Relaxed structures: Pnma PrScO3(100) on F-43m ZnSe(110)

1 cell of PrScO3(100) on 2 of ZnSe(110), with [001] along [001]; the film is strained by +0.7% and −0.7% in the plane and −0.1% along its normal. The learned potential PET-MAD placed the film on the substrate, for up to three pairs of terminations. DFT then relaxed up to 6 Å on each side of the interface, with the rest of the substrate held and the rest of the film rigid, and the same atoms of each slab alone.

The interface (42 O, 14 Pr, 14 Sc, 20 Se and 20 Zn atoms), relaxed in r2SCAN+rVV10:
110
Lattice="0 5.6447 0 -7.9828 0 0 0 0 53.76" pbc="T T F"
Se -3.995 4.357 7.347
Se -0.003 4.357 7.347
Zn -5.992 3.236 7.979
Zn -2 3.236 7.979
Zn -3.991 5.633 9.416
Zn 0.001 5.633 9.416
Se -5.988 1.408 9.517
Se -1.996 1.408 9.517
Zn -5.986 2.833 11.515
Zn -1.994 2.833 11.515
Se -3.991 4.252 11.472
Se 0 4.252 11.472
Zn -3.991 0 13.485
Zn 0 0 13.485
Se -5.987 1.411 13.485
Se -1.996 1.411 13.485
Zn -5.987 2.822 15.481
Zn -1.996 2.822 15.481
Se -3.991 4.234 15.481
Se 0 4.234 15.481
Zn -3.991 0 17.477
Zn 0 0 17.477
Se -5.987 1.411 17.477
Se -1.996 1.411 17.477
Zn -5.987 2.822 19.472
Zn -1.996 2.822 19.472
Se -3.991 4.234 19.472
Se 0 4.234 19.472
Zn -7.974 0.001 21.466
Zn -3.997 0.001 21.467
Se -5.985 1.416 21.476
Se -1.994 1.398 21.451
Zn -1.992 2.824 23.423
Zn -5.983 2.821 23.475
Se -7.976 4.227 23.455
Se -3.99 4.227 23.455
Zn -3.889 0.023 25.394
Zn -0.084 0.024 25.394
Se -5.98 1.464 25.525
Se -1.988 1.559 25.478
O -3.802 4.848 27.16
O -0.162 4.848 27.161
Pr -5.972 0.039 28.135
Sc -3.903 3.074 28.161
Sc -0.057 3.073 28.16
Pr -1.981 0.178 28.438
O -5.972 3.399 28.391
O -1.98 2.534 28.46
O -7.587 1.34 29.298
O -4.355 1.34 29.295
O -3.64 4.166 29.863
O -0.318 4.165 29.863
Pr -5.974 2.924 30.733
O -1.979 0.707 30.853
Sc -7.977 0.194 31.046
Sc -3.965 0.198 31.043
O -5.97 5.279 31.144
Pr -1.981 3.052 31.215
O -7.535 1.853 32.193
O -4.41 1.861 32.187
O -3.559 4.699 32.74
O -0.39 4.676 32.736
Pr -5.968 0.232 33.594
O -1.995 2.435 33.686
Sc -7.967 2.995 33.898
Sc -3.977 2.995 33.899
O -5.96 3.55 34.112
Pr -1.986 0.113 34.199
O -7.56 1.311 35.055
O -4.388 1.287 35.051
O -3.571 4.133 35.64
O -0.403 4.111 35.643
Pr -5.976 2.931 36.498
O -1.968 0.726 36.583
Sc -7.966 0.171 36.795
Sc -3.975 0.171 36.797
O -5.986 5.256 37.009
Pr -1.976 3.055 37.099
O -7.55 1.878 37.955
O -4.385 1.853 37.96
O -3.559 4.699 38.539
O -0.39 4.676 38.535
Pr -5.968 0.232 39.393
O -1.995 2.435 39.485
Sc -7.967 2.995 39.697
Sc -3.977 2.995 39.698
O -5.96 3.55 39.911
Pr -1.986 0.113 39.998
O -7.56 1.311 40.854
O -4.388 1.287 40.85
O -3.571 4.133 41.439
O -0.403 4.111 41.441
Pr -5.979 2.94 42.296
O -1.986 0.708 42.48
Sc -7.96 0.143 42.621
Sc -3.998 0.143 42.622
O -5.981 5.253 42.825
Pr -1.988 3.094 42.917
O -7.581 1.884 43.728
O -4.376 1.884 43.729
O -3.591 4.625 44.341
O -0.383 4.623 44.338
Pr -5.978 0.134 45.343
O -1.988 2.607 45.398
Sc -7.88 2.825 45.452
Sc -4.079 2.827 45.454
Pr -1.987 0.268 45.696
O -5.979 3.501 45.791
O -7.859 1.043 46.395
O -4.099 1.044 46.396

The strained slab of Pnma PrScO3(100) alone (42 O, 14 Pr and 14 Sc atoms), relaxed in r2SCAN+rVV10:
70
Lattice="0 5.6447 0 -7.9828 0 0 0 0 33.6" pbc="T T F"
O -3.838 4.942 7.237
O -0.114 4.942 7.237
O -1.976 2.462 7.827
Pr -5.967 0.053 7.965
Sc -3.864 3.166 8.153
Sc -0.088 3.166 8.151
O -5.968 3.379 8.228
Pr -1.976 0.207 8.331
O -7.555 1.378 9.286
O -4.38 1.38 9.284
O -3.557 4.111 9.886
O -0.395 4.109 9.884
Pr -5.97 2.875 10.663
O -1.975 0.759 10.786
Sc -7.973 0.198 10.989
Sc -3.962 0.201 10.988
O -5.966 5.249 11.098
Pr -1.977 3.065 11.331
O -7.529 1.839 12.187
O -4.41 1.847 12.182
O -3.555 4.7 12.737
O -0.386 4.677 12.732
Pr -5.964 0.233 13.591
O -1.991 2.436 13.683
Sc -7.963 2.996 13.895
Sc -3.973 2.996 13.895
O -5.957 3.551 14.109
Pr -1.982 0.114 14.196
O -4.385 1.288 15.048
O -7.556 1.312 15.052
O -3.568 4.134 15.636
O -0.399 4.112 15.639
Pr -5.973 2.932 16.495
O -1.965 0.727 16.58
Sc -7.963 0.172 16.791
Sc -3.972 0.172 16.793
O -5.983 5.257 17.006
Pr -1.972 3.056 17.096
O -7.547 1.879 17.951
O -4.381 1.854 17.957
O -3.555 4.7 18.536
O -0.386 4.677 18.531
Pr -5.964 0.233 19.39
O -1.991 2.436 19.482
Sc -7.963 2.996 19.693
Sc -3.973 2.996 19.694
O -5.957 3.551 19.907
Pr -1.982 0.114 19.995
O -4.385 1.288 20.847
O -7.556 1.312 20.85
O -3.568 4.134 21.435
O -0.399 4.112 21.438
Pr -5.976 2.941 22.293
O -1.983 0.709 22.477
Sc -7.957 0.143 22.618
Sc -3.994 0.144 22.619
O -5.977 5.253 22.821
Pr -1.984 3.095 22.914
O -7.578 1.884 23.724
O -4.372 1.885 23.726
O -3.588 4.625 24.338
O -0.379 4.624 24.334
Pr -5.974 0.135 25.339
O -1.984 2.608 25.395
Sc -7.876 2.826 25.449
Sc -4.075 2.828 25.45
Pr -1.983 0.269 25.693
O -5.975 3.501 25.787
O -7.855 1.044 26.391
O -4.096 1.044 26.393
